Relaxed structures from a DFT study of these cases:
- a Ga dangling bond (backed by three N) with added F near the interface of Al2O3 on Al0.25Ga0.75N(0001)
- a Ga dangling bond (backed by three N) near the interface of Al2O3 on Al0.25Ga0.75N(0001)

They can include metastable forms and reference structures, such as a clean host or a free molecule. Learned potentials proposed many of the starting structures, and made any amorphous part.

A periodic cell (Al71FGa56H4N75O79, charge +3, net moment 2 μB), relaxed in HSE06:
286
Lattice="11.4785 0 0 -0.4415 11.47 0 -0.3357 -0.4538 23.5157" pbc="T T T"
N 0.76 10.098 0.015
N 2.512 4.04 0.096
N 10.931 4.804 0.113
N 7.839 5.527 0.057
N 0.306 1.698 0.177
N 8.688 2.406 0.157
N 4.707 6.31 0.182
N 6.908 8.607 0.188
N 3.944 9.325 0.229
N 6.516 0.169 0.283
N 1.719 7.104 0.278
N 10.022 7.861 0.315
N 9.09 10.932 0.328
Al 5.223 1.546 0.427
N 3.467 0.926 0.597
Ga 7.353 3.764 0.642
Ga 2.065 2.293 0.695
Ga 10.432 3.029 0.747
Ga 4.301 4.504 0.725
Ga 2.51 10.495 0.695
Ga 1.194 5.286 0.791
Ga 9.564 6.022 0.791
Ga 6.53 6.779 0.763
Al 3.478 7.572 0.828
Ga 0.324 8.356 0.838
Ga 10.929 11.349 0.788
Al 8.261 0.725 0.884
Ga 8.652 9.1 0.892
Al 5.651 9.834 0.856
N 5.434 1.875 2.365
Al 3.242 0.83 2.543
N 2.07 2.223 2.715
N 10.486 2.971 2.711
N 7.46 3.8 2.67
N 4.283 4.555 2.71
N 6.518 6.785 2.732
N 3.38 7.571 2.725
N 2.464 10.529 2.697
N 10.944 11.377 2.747
N 8.217 0.669 2.782
N 1.232 5.304 2.756
N 9.635 6.034 2.753
N 0.368 8.296 2.786
N 8.718 9.092 2.819
N 5.657 9.827 2.756
N 5.032 0.97 3.167
Ga 2.537 3.994 3.35
Ga 0.318 1.705 3.367
Ga 8.717 2.48 3.36
Ga 5.732 3.543 3.374
Ga 10.944 4.75 3.377
Ga 7.884 5.559 3.355
Ga 4.733 6.343 3.35
Al 1.665 7.048 3.365
Ga 10.066 7.809 3.384
Ga 6.968 8.53 3.411
Ga 3.848 9.352 3.359
Ga 0.753 10.079 3.414
Ga 9.181 10.878 3.394
Al 6.65 -0.041 3.495
N 6.589 0.118 5.341
N 0.294 1.712 5.33
N 8.77 2.465 5.322
N 5.653 3.234 5.274
N 2.554 3.971 5.305
N 10.93 4.7 5.343
N 7.822 5.549 5.311
N 4.796 6.308 5.311
N 1.667 7.041 5.27
N 10.036 7.834 5.337
N 3.846 9.392 5.312
N 6.993 8.549 5.364
N 0.822 10.123 5.358
N 9.196 10.825 5.351
F 3.34 0.76 5.517
Ga 4.312 4.523 5.936
Ga 9.614 6.03 5.942
Al 6.537 6.797 5.929
Ga 3.428 7.562 5.936
Ga -0.086 -0.1 6.007
Ga 8.368 0.664 5.992
Ga 5.447 1.485 5.98
Al 10.473 2.969 5.968
Ga 7.462 3.764 5.955
Ga 1.206 5.286 5.968
Ga 0.334 8.309 5.961
Al 8.741 9.073 5.952
Ga 5.637 9.806 5.991
Al 2.515 10.488 6.013
Ga 1.899 2.372 6.071
N 5.171 1.444 7.847
N 6.54 6.796 7.806
N 8.76 9.094 7.84
N -0.05 -0.057 7.946
N 8.301 0.7 7.922
N 10.502 2.899 7.869
N 7.444 3.693 7.883
N 4.275 4.49 7.851
N 1.258 5.221 7.929
N 9.625 6.005 7.873
N 3.436 7.616 7.876
N 0.353 8.309 7.897
N 5.588 9.858 7.907
N 2.57 10.591 7.861
N 2.055 2.231 7.956
Ga 4.769 6.303 8.443
Ga 6.52 0.171 8.546
Ga 3.401 0.911 8.533
Al 8.757 2.446 8.501
Ga 5.637 3.248 8.482
Al 2.581 3.989 8.53
Ga 10.911 4.717 8.533
Ga 7.851 5.524 8.497
Ga 1.683 7.05 8.536
Ga 10.063 7.785 8.533
Ga 6.98 8.598 8.475
Al 3.863 9.357 8.518
Ga 9.204 10.868 8.546
Al 0.311 1.678 8.598
Ga 0.8 10.079 8.584
N 4.776 6.274 10.346
N 8.783 2.464 10.369
N 5.612 3.265 10.391
N 2.659 3.98 10.414
N 7.819 5.529 10.43
N 6.951 8.686 10.391
N 3.857 9.403 10.392
N 6.462 0.202 10.481
N 3.373 0.892 10.479
N 0.307 1.677 10.519
N 10.883 4.693 10.488
N 1.699 7.024 10.493
N 10.07 7.754 10.467
N 0.853 10.038 10.524
N 9.221 10.877 10.474
Ga 7.415 3.714 10.947
Ga 1.237 5.2 10.92
Al 4.393 4.561 11.011
Ga 6.511 6.854 10.985
Ga 3.499 7.585 11.003
Ga 8.755 9.098 11.03
Al 5.606 9.894 11.002
Ga 8.287 0.681 11.09
Ga 5.128 1.511 11.057
Ga 2.089 2.229 11.095
Al 10.463 2.932 11.072
Al 2.558 10.596 11.128
Ga -0.056 -0.19 11.218
Ga 9.546 6.006 11.194
Ga 0.344 8.248 11.174
H 8.307 0.687 12.625
O 1.158 4.992 12.739
O 6.616 7.33 12.74
O 5.356 9.886 12.73
O 7.345 3.358 12.767
O 4.764 4.767 12.756
O 3.886 7.454 12.791
O 9.084 8.948 12.839
O 4.734 2.037 12.851
O 10.409 2.98 12.886
O 2.604 10.794 12.911
O 1.875 2.433 12.998
O 9.012 6.099 13.013
O -0.23 10.724 13.004
O 0.244 7.869 13.061
Al 5.7 3.39 13.638
Al 8.172 7.638 13.576
Al 0.51 3.568 13.685
Al 5.337 8.27 13.699
Al 8.766 2.847 13.768
Al 4 6.016 13.824
Al 0.843 6.371 13.807
Al 4.184 10.714 13.815
Al 3.324 2.177 13.993
Al 10.589 9.193 13.96
Al 1.149 11.157 14.203
O 8.697 1.274 14.624
O -0.361 5.356 14.618
O 2.413 6.154 14.672
O 5.552 0.392 14.788
O 4.152 3.562 14.834
Al 9.335 5.693 14.798
O 6.973 8.551 14.762
O 4.241 9.283 14.835
O 5.11 6.767 14.935
O 3.097 0.701 14.995
O 9.596 7.585 14.993
O 0.439 0.797 15.07
O 6.691 2.909 15.097
O 9.037 3.946 15.072
O 0.758 9.642 15.123
O 9.489 10.182 15.125
Al 10.167 0.435 15.267
Al 7.049 1.075 15.423
O 0.846 3.354 15.414
O 7.534 5.844 15.539
Al 8.012 9.538 15.84
Al 6.523 7.23 16.016
Al 7.508 4.133 16.192
Al 4.518 0.744 16.308
Al -0.124 4.737 16.345
Al 2.352 6.319 16.439
O 7.281 11.011 16.397
Al 0.536 1.935 16.54
Al 4.028 8.983 16.507
Al 4.372 3.869 16.574
O 2.517 8.072 16.743
O 10.312 1.276 16.788
O 9.748 5.688 16.845
Al 0.988 9.077 16.759
O 0.743 6.122 16.911
Al 9.642 7.466 16.891
O 6.136 1.312 17.02
O 7.992 8.173 16.988
O 3.824 2.268 17.084
O 5.933 4.421 17.244
O 5.31 7.943 17.225
O 3.944 10.629 17.229
O 3.265 5.084 17.317
O 10.811 8.754 17.297
O -0.211 3.406 17.568
O 8.488 3.696 17.679
Al 7.165 0.283 17.911
O 1.527 1.331 17.981
Al 9.604 2.375 17.954
O 1.574 9.799 18.341
Al 9.073 5.24 18.555
O 8.471 1.104 18.653
Al 3.2 2.235 18.709
O 9.727 7.136 18.887
Al 5.061 7.583 18.94
Al 1.441 -0.115 19.013
Al 10.231 9.158 18.963
Al 5.875 4.558 19.056
Al 4.089 10.54 19.063
O 5.883 10.699 19.059
O -0.676 10.891 19.142
Al 2.921 5.204 19.243
O 8.656 10.014 19.235
Al 0.245 3.355 19.348
O 2.084 3.564 19.258
O 4.631 5.93 19.322
O 3.741 8.745 19.285
O 3.44 0.522 19.38
O 1.684 6.556 19.383
O 10.551 2.036 19.483
O 4.734 3.202 19.538
O 10.622 4.838 19.527
Al 1.938 8.361 19.515
Al 9.817 0.373 19.556
O 7.524 5.133 19.565
Al -0.185 6.571 19.695
Al 7.078 9.608 19.724
O 6.478 8.015 19.815
O 0.115 8.441 19.954
O 1.568 -0.332 20.949
Al 3.185 0.371 21.174
O 6.684 1.98 21.219
O 0.515 3.506 21.233
O 3.052 5.002 21.175
O 3.966 10.572 21.24
O 9.273 0.53 21.294
O 2.036 8.614 21.336
Al 5.225 2.891 21.361
O 5.799 4.702 21.379
O 3.373 2.107 21.509
O 8.907 3.765 21.481
Al 7.587 5.067 21.478
O 10.81 6.296 21.467
O 7.187 9.694 21.502
O 8.003 6.857 21.602
O 4.809 7.569 21.598
O 9.993 9.205 21.61
Al 0.438 9.511 21.568
Al 2.216 3.532 21.71
Al 10.568 4.471 21.691
Al 6.608 7.998 21.745
Al 8.307 2.035 21.752
Al 4.465 5.82 21.814
Al 3.663 8.931 21.866
Al 9.613 7.468 21.997
Al 8.714 10.396 22.013
H -0.06 1.232 22.673
H 6.288 -0.4 22.783
H 1.348 6.668 22.773
N 5.239 2.826 23.444

A periodic cell (Al71FGa56H4N75O79, charge +3, net moment 2 μB), relaxed in HSE06:
286
Lattice="11.4785 0 0 -0.4415 11.47 0 -0.3357 -0.4538 23.5157" pbc="T T T"
N 5.585 3.216 0.005
N 0.781 10.106 0.03
N 2.519 4.051 0.077
N 10.938 4.806 0.111
N 7.838 5.513 0.065
N 0.302 1.693 0.163
N 8.706 2.406 0.154
N 4.713 6.291 0.188
N 6.913 8.598 0.19
N 3.943 9.333 0.233
N 6.557 0.154 0.285
N 1.727 7.109 0.274
N 10.028 7.854 0.312
N 9.114 10.921 0.32
N 3.473 0.944 0.64
Ga 2.541 10.569 0.598
Al 5.31 1.51 0.677
Ga 2.042 2.311 0.669
Ga 10.438 3.033 0.749
Ga 7.358 3.749 0.672
Ga 4.313 4.476 0.741
Ga 1.2 5.289 0.785
Ga 9.562 6.012 0.792
Ga 6.534 6.77 0.77
Al 3.487 7.556 0.823
Ga 0.329 8.349 0.828
Al 5.666 9.841 0.844
Ga 10.938 11.352 0.785
Al 8.296 0.722 0.874
Ga 8.659 9.096 0.886
Al 3.541 1.302 2.541
N 5.343 1.508 2.635
N 2.054 2.342 2.672
N 10.502 2.97 2.71
N 7.422 3.763 2.683
N 4.311 4.473 2.721
N 6.517 6.81 2.737
N 3.403 7.487 2.722
N 5.647 9.903 2.745
N 2.441 10.253 2.722
N 10.95 11.386 2.744
N 8.241 0.684 2.76
N 1.212 5.338 2.75
N 9.6 6.007 2.753
N 0.334 8.259 2.779
N 8.726 9.1 2.811
Al 6.507 0.201 3.344
Ga 8.727 2.486 3.348
Ga 5.695 3.263 3.335
Ga 0.357 1.719 3.365
Ga 2.524 4.066 3.361
Ga 10.936 4.75 3.377
Ga 7.837 5.522 3.356
Ga 4.771 6.24 3.353
Al 1.661 7.047 3.378
Ga 10.021 7.77 3.385
Ga 6.972 8.58 3.405
Ga 4.018 9.151 3.414
Ga 9.139 10.902 3.389
Ga 0.554 10.003 3.472
N 2.689 11.244 3.473
N 6.512 0.174 5.248
N 0.303 1.721 5.326
N 8.764 2.477 5.313
N 5.641 3.234 5.292
N 2.544 3.994 5.315
N 10.923 4.708 5.343
N 7.809 5.558 5.311
N 4.792 6.307 5.313
N 1.66 7.051 5.278
N 10.026 7.838 5.335
N 3.85 9.366 5.317
N 9.178 10.84 5.343
N 6.983 8.571 5.355
N 0.794 10.119 5.366
F 3.366 0.872 5.687
Ga 8.317 0.677 5.947
Ga 7.44 3.77 5.943
Ga 4.319 4.52 5.937
Ga 9.598 6.03 5.942
Al 6.529 6.812 5.923
Al 8.731 9.085 5.947
Ga 11.37 -0.077 6.015
Ga 5.429 1.51 6.027
Al 10.466 2.973 5.963
Ga 1.197 5.293 5.979
Ga 3.425 7.548 5.959
Ga 0.321 8.3 5.984
Ga 5.644 9.86 5.958
Al 2.518 10.521 5.962
Ga 1.898 2.392 6.088
N 6.533 6.809 7.803
N 8.754 9.102 7.834
N 2.561 10.595 7.831
N -0.058 -0.046 7.946
N 8.283 0.706 7.892
N 5.171 1.454 7.89
N 10.496 2.905 7.865
N 7.436 3.704 7.88
N 4.268 4.497 7.858
N 1.249 5.23 7.938
N 9.618 6.013 7.872
N 3.429 7.618 7.887
N 0.344 8.312 7.908
N 5.584 9.88 7.882
N 2.043 2.246 7.974
Ga 4.766 6.306 8.447
Ga 3.391 0.914 8.532
Al 8.746 2.451 8.487
Ga 5.634 3.261 8.494
Al 2.576 3.998 8.539
Ga 10.901 4.722 8.534
Ga 7.843 5.53 8.493
Ga 1.676 7.055 8.548
Ga 10.05 7.792 8.536
Ga 6.968 8.613 8.463
Al 3.858 9.37 8.501
Ga 9.19 10.88 8.534
Ga 6.516 0.18 8.556
Al 0.303 1.689 8.603
Ga 0.799 10.088 8.575
N 8.777 2.469 10.359
N 5.608 3.275 10.403
N 2.654 3.988 10.424
N 7.814 5.536 10.428
N 4.771 6.281 10.35
N 6.942 8.695 10.383
N 3.854 9.413 10.38
N 6.462 0.207 10.49
N 3.367 0.896 10.481
N 0.3 1.684 10.523
N 10.876 4.699 10.49
N 1.693 7.03 10.502
N 10.062 7.761 10.469
N 0.849 10.045 10.518
N 9.213 10.884 10.465
Ga 7.412 3.72 10.948
Ga 1.23 5.205 10.926
Al 4.389 4.569 11.019
Ga 6.507 6.862 10.981
Ga 3.496 7.596 11
Ga 8.747 9.106 11.025
Al 5.6 9.9 11.001
Ga 8.286 0.69 11.09
Ga 5.123 1.517 11.056
Ga 2.084 2.234 11.095
Al 10.454 2.937 11.072
Al 2.554 10.602 11.125
Ga -0.062 -0.184 11.212
Ga 9.539 6.012 11.193
Ga 0.338 8.256 11.174
H 8.326 0.706 12.625
O 1.148 4.993 12.744
O 6.613 7.34 12.736
O 5.348 9.891 12.729
O 7.344 3.364 12.769
O 4.758 4.771 12.764
O 3.881 7.461 12.789
O 9.078 8.956 12.836
O 4.734 2.037 12.853
O 10.405 2.983 12.887
O 2.6 10.794 12.909
O 1.873 2.432 13.001
O 9.006 6.104 13.014
O -0.233 10.726 13
O 0.237 7.874 13.062
Al 5.699 3.392 13.64
Al 8.168 7.644 13.573
Al 0.508 3.563 13.685
Al 5.333 8.276 13.697
Al 8.763 2.848 13.771
Al 3.994 6.025 13.824
Al 0.835 6.374 13.809
Al 4.178 10.72 13.817
Al 3.324 2.175 13.993
Al 10.586 9.197 13.956
Al 1.148 11.158 14.2
O 8.698 1.276 14.631
O -0.367 5.366 14.626
O 2.407 6.159 14.674
O 5.554 0.391 14.793
O 4.151 3.557 14.838
Al 9.328 5.696 14.798
O 6.971 8.553 14.763
O 4.237 9.286 14.836
O 5.107 6.773 14.933
O 3.101 0.696 14.995
O 9.587 7.589 14.996
O 0.442 0.798 15.071
O 6.691 2.908 15.099
O 9.036 3.948 15.075
O 0.759 9.644 15.124
O 9.49 10.184 15.125
Al 10.169 0.436 15.269
Al 7.05 1.075 15.427
O 0.84 3.356 15.415
O 7.528 5.842 15.543
Al 8.014 9.537 15.84
Al 6.521 7.23 16.014
Al 7.507 4.13 16.196
Al 4.52 0.741 16.312
Al -0.131 4.737 16.347
Al 2.347 6.316 16.442
O 7.284 11.009 16.399
Al 0.54 1.934 16.544
Al 4.028 8.979 16.505
Al 4.371 3.866 16.576
O 2.515 8.07 16.748
O 10.317 1.271 16.794
Al 0.99 9.082 16.76
O 9.742 5.689 16.854
O 0.74 6.115 16.921
Al 9.639 7.466 16.895
O 6.138 1.309 17.026
O 7.989 8.175 16.993
O 3.825 2.266 17.089
O 5.933 4.41 17.249
O 5.308 7.938 17.227
O 3.948 10.623 17.233
O 3.267 5.085 17.318
O 10.814 8.753 17.299
O -0.21 3.403 17.57
O 8.488 3.692 17.684
Al 7.168 0.278 17.914
O 1.53 1.33 17.987
Al 9.605 2.372 17.957
O 1.582 9.8 18.344
Al 9.069 5.235 18.563
O 8.475 1.098 18.656
Al 3.221 2.237 18.722
O 9.729 7.139 18.895
Al 5.067 7.569 18.939
Al 1.452 -0.114 19.02
Al 10.239 9.154 18.965
Al 5.877 4.533 19.062
Al 4.097 10.531 19.065
O 5.891 10.688 19.06
Al 2.925 5.204 19.244
O 8.666 10.009 19.237
O -0.663 10.886 19.163
Al 0.25 3.35 19.347
O 2.091 3.562 19.264
O 4.642 5.915 19.328
O 3.749 8.733 19.296
O 3.452 0.518 19.383
O 1.689 6.555 19.38
O 10.554 2.033 19.484
O 4.743 3.181 19.549
O 10.624 4.836 19.528
Al 1.944 8.357 19.512
Al 9.825 0.37 19.557
O 7.519 5.119 19.578
Al -0.179 6.566 19.691
Al 7.088 9.595 19.721
O 6.481 8.004 19.817
O 0.125 8.437 19.952
O 1.59 -0.333 20.965
Al 3.213 0.376 21.178
O 6.696 1.969 21.226
O 0.518 3.501 21.23
O 3.049 5.012 21.17
O 3.975 10.56 21.239
O 9.284 0.523 21.295
O 2.041 8.607 21.34
Al 5.228 2.852 21.402
O 5.794 4.666 21.41
O 3.381 2.112 21.512
O 8.915 3.76 21.483
Al 7.584 5.046 21.493
O 10.823 6.293 21.465
O 7.207 9.675 21.499
O 8.008 6.841 21.607
O 4.817 7.553 21.609
O 10.013 9.196 21.616
Al 0.446 9.508 21.559
Al 2.222 3.538 21.697
Al 10.573 4.468 21.689
Al 6.617 7.986 21.747
Al 8.318 2.031 21.757
Al 4.47 5.802 21.822
Al 3.675 8.917 21.852
Al 9.618 7.456 21.993
Al 8.727 10.387 22.006
H -0.079 1.225 22.66
H 6.277 -0.348 22.778
H 1.358 6.675 22.77

A periodic cell (Al71FGa56H4N75O79, charge +2, net moment 1 μB), relaxed in HSE06:
286
Lattice="11.4785 0 0 -0.4415 11.47 0 -0.3357 -0.4538 23.5157" pbc="T T T"
N 0.786 10.103 0.014
N 8.72 2.411 0.148
N 5.59 3.202 0.067
N 2.528 4.045 0.101
N 10.951 4.812 0.114
N 7.848 5.521 0.059
N 0.319 1.698 0.162
N 4.714 6.297 0.203
N 6.916 8.61 0.189
N 3.959 9.337 0.236
N 6.544 0.192 0.349
N 1.738 7.112 0.282
N 10.035 7.861 0.309
N 9.122 10.922 0.308
N 3.476 0.944 0.708
Ga 2.067 2.3 0.713
Ga 10.456 3.035 0.749
Ga 7.374 3.754 0.67
Ga 2.529 10.518 0.736
Al 5.248 1.515 0.78
Ga 4.319 4.482 0.766
Ga 1.214 5.293 0.802
Ga 9.575 6.022 0.796
Ga 6.54 6.779 0.775
Al 3.495 7.579 0.847
Ga 0.338 8.36 0.84
Ga 10.953 11.35 0.788
Al 8.319 0.729 0.876
Ga 8.665 9.102 0.891
Al 5.669 9.855 0.863
Al 3.153 0.863 2.644
N 1.974 2.267 2.694
N 10.485 3.002 2.704
N 7.471 3.801 2.667
N 4.31 4.495 2.735
N 6.52 6.809 2.736
N 3.404 7.576 2.739
N 2.456 10.522 2.71
N 10.968 11.374 2.744
N 8.343 0.684 2.752
N 5.529 1.518 2.792
N 1.248 5.321 2.762
N 9.632 6.036 2.752
N 0.367 8.29 2.784
N 8.721 9.095 2.814
N 5.659 9.919 2.757
Al 6.697 0.12 3.394
Ga 0.277 1.717 3.375
Ga 8.736 2.499 3.357
Ga 5.761 3.411 3.369
Ga 2.537 3.985 3.36
Ga 10.955 4.766 3.378
Ga 7.873 5.56 3.359
Ga 4.746 6.309 3.353
Al 1.68 7.058 3.37
Ga 10.061 7.808 3.383
Ga 6.953 8.579 3.407
Ga 3.864 9.383 3.369
Ga 0.753 10.066 3.425
Ga 9.21 10.874 3.398
N 4.55 1.245 3.758
N 6.636 0.135 5.264
N 0.26 1.717 5.335
N 8.772 2.485 5.316
N 5.704 3.318 5.293
N 2.551 3.966 5.314
N 10.933 4.71 5.345
N 7.83 5.571 5.311
N 4.792 6.326 5.311
N 1.668 7.046 5.275
N 10.026 7.835 5.335
N 3.834 9.419 5.318
N 6.986 8.563 5.356
N 0.786 10.092 5.366
N 9.2 10.826 5.351
F 3.038 0.743 5.644
Ga 5.348 1.483 5.723
Ga 4.323 4.53 5.921
Ga 9.611 6.036 5.938
Al 6.535 6.811 5.917
Ga 3.433 7.578 5.929
Al 8.734 9.081 5.943
Ga 5.644 9.859 5.942
Ga 11.382 -0.099 6.007
Ga 8.357 0.679 5.963
Al 10.463 2.979 5.968
Ga 7.463 3.781 5.953
Ga 1.214 5.286 5.965
Ga 0.317 8.296 5.963
Al 2.466 10.461 6.035
Ga 1.875 2.364 6.074
N 5.131 1.436 7.704
N 4.262 4.496 7.842
N 6.534 6.803 7.799
N 8.753 9.097 7.835
N -0.06 -0.055 7.95
N 8.292 0.707 7.901
N 10.494 2.906 7.872
N 7.443 3.699 7.886
N 1.249 5.226 7.931
N 9.617 6.008 7.873
N 3.43 7.615 7.873
N 0.34 8.304 7.903
N 5.579 9.866 7.871
N 2.549 10.569 7.879
N 2.031 2.242 7.968
Ga 5.619 3.217 8.408
Ga 4.763 6.299 8.427
Ga 6.483 0.197 8.464
Ga 3.397 0.914 8.484
Al 8.747 2.448 8.487
Al 2.572 3.99 8.519
Ga 10.904 4.72 8.526
Ga 7.84 5.525 8.487
Ga 1.677 7.051 8.53
Ga 10.049 7.786 8.528
Ga 6.965 8.612 8.451
Al 3.861 9.357 8.502
Ga 9.187 10.876 8.531
Al 0.301 1.682 8.595
Ga 0.783 10.075 8.587
N 5.6 3.255 10.344
N 4.77 6.274 10.336
N 6.441 0.207 10.422
N 3.366 0.891 10.45
N 8.776 2.462 10.36
N 2.651 3.982 10.409
N 7.809 5.53 10.424
N 6.941 8.691 10.375
N 3.852 9.401 10.38
N 0.296 1.677 10.521
N 10.875 4.694 10.487
N 1.692 7.023 10.494
N 10.059 7.753 10.466
N 0.841 10.036 10.528
N 9.208 10.88 10.467
Ga 7.399 3.709 10.915
Ga 1.23 5.198 10.913
Ga 5.118 1.509 11.02
Al 4.392 4.554 10.983
Ga 6.504 6.859 10.967
Ga 3.495 7.586 10.988
Ga 8.744 9.101 11.017
Al 5.597 9.905 10.973
Ga 8.259 0.68 11.059
Ga 2.085 2.225 11.07
Al 10.452 2.931 11.063
Al 2.553 10.598 11.106
Ga -0.068 -0.188 11.21
Ga 9.535 6.004 11.185
Ga 0.336 8.246 11.168
H 8.232 0.676 12.597
O 7.341 3.366 12.746
O 4.759 4.759 12.738
O 1.148 4.983 12.735
O 6.615 7.335 12.726
O 5.354 9.893 12.71
O 4.74 2.027 12.83
O 3.886 7.458 12.779
O 9.081 8.952 12.831
O 10.406 2.976 12.881
O 2.603 10.796 12.895
O 1.879 2.422 12.986
O 9.009 6.101 13.012
O -0.237 10.725 13.002
O 0.241 7.868 13.061
Al 5.702 3.383 13.617
Al 8.17 7.639 13.563
Al 0.515 3.549 13.67
Al 5.337 8.275 13.681
Al 8.757 2.852 13.756
Al 4.002 6.017 13.804
Al 0.84 6.365 13.799
Al 4.185 10.718 13.8
Al 10.588 9.192 13.95
Al 3.333 2.164 13.972
Al 1.152 11.154 14.191
O 8.704 1.272 14.607
O -0.365 5.368 14.622
O 2.416 6.15 14.659
O 5.558 0.39 14.78
O 4.16 3.546 14.822
Al 9.333 5.697 14.795
O 6.974 8.55 14.753
O 4.248 9.287 14.827
O 5.112 6.764 14.918
O 3.108 0.693 14.984
O 9.59 7.59 14.993
O 0.449 0.798 15.062
O 6.702 2.903 15.078
O 9.037 3.947 15.064
O 0.764 9.644 15.12
O 9.496 10.184 15.12
Al 10.176 0.437 15.251
Al 7.058 1.07 15.409
O 0.844 3.354 15.403
O 7.531 5.839 15.54
Al 8.02 9.531 15.83
Al 6.522 7.228 16.003
Al 7.511 4.126 16.186
Al 4.527 0.739 16.302
Al -0.123 4.737 16.339
Al 2.358 6.316 16.428
O 7.288 11.006 16.383
Al 0.545 1.932 16.536
Al 4.034 8.982 16.501
Al 4.374 3.862 16.561
O 2.52 8.07 16.729
O 10.318 1.276 16.775
O 9.748 5.689 16.847
Al 0.994 9.079 16.756
O 0.751 6.115 16.909
Al 9.642 7.466 16.895
O 6.149 1.308 17.01
O 7.991 8.172 16.984
O 3.833 2.262 17.08
O 5.938 4.397 17.239
O 5.312 7.931 17.214
O 3.955 10.625 17.229
O 3.276 5.083 17.302
O 10.817 8.753 17.298
O -0.202 3.402 17.56
O 8.494 3.693 17.675
Al 7.176 0.275 17.901
Al 9.614 2.373 17.947
O 1.535 1.322 17.974
O 1.585 9.798 18.337
O 8.482 1.099 18.64
Al 9.073 5.234 18.561
Al 3.228 2.235 18.715
O 9.73 7.136 18.888
Al 5.071 7.565 18.931
Al 1.458 -0.116 19.018
Al 10.245 9.155 18.971
O 5.898 10.69 19.049
Al 5.88 4.525 19.054
Al 4.102 10.528 19.073
O 2.097 3.561 19.24
Al 2.932 5.198 19.244
O 8.667 10.011 19.219
O -0.661 10.888 19.155
Al 0.257 3.356 19.342
O 4.648 5.907 19.312
O 3.751 8.727 19.263
O 3.457 0.523 19.381
O 1.697 6.549 19.376
O 10.562 2.035 19.474
O 4.748 3.176 19.547
O 10.633 4.838 19.512
Al 1.952 8.354 19.512
Al 9.827 0.371 19.55
O 7.518 5.112 19.577
Al -0.176 6.567 19.69
Al 7.092 9.597 19.718
O 6.482 8.007 19.81
O 0.134 8.432 19.946
O 1.598 -0.334 20.953
Al 3.22 0.371 21.18
O 6.7 1.98 21.236
O 0.531 3.511 21.224
O 3.058 5 21.173
O 3.983 10.55 21.21
O 9.282 0.524 21.282
O 2.054 8.606 21.331
Al 5.227 2.849 21.414
O 5.79 4.662 21.427
O 3.393 2.11 21.523
O 8.925 3.765 21.478
Al 7.585 5.05 21.502
O 10.819 6.292 21.457
O 7.209 9.68 21.492
O 8.008 6.847 21.6
O 4.816 7.552 21.601
O 10.011 9.196 21.59
Al 0.463 9.509 21.576
Al 2.228 3.534 21.73
Al 10.583 4.47 21.703
Al 8.326 2.035 21.761
Al 4.468 5.803 21.843
Al 6.615 7.992 21.751
Al 3.676 8.923 21.881
Al 9.62 7.461 21.994
Al 8.733 10.388 22.001
H -0.056 1.228 22.659
H 6.233 -0.263 22.839
H 1.373 6.675 22.778
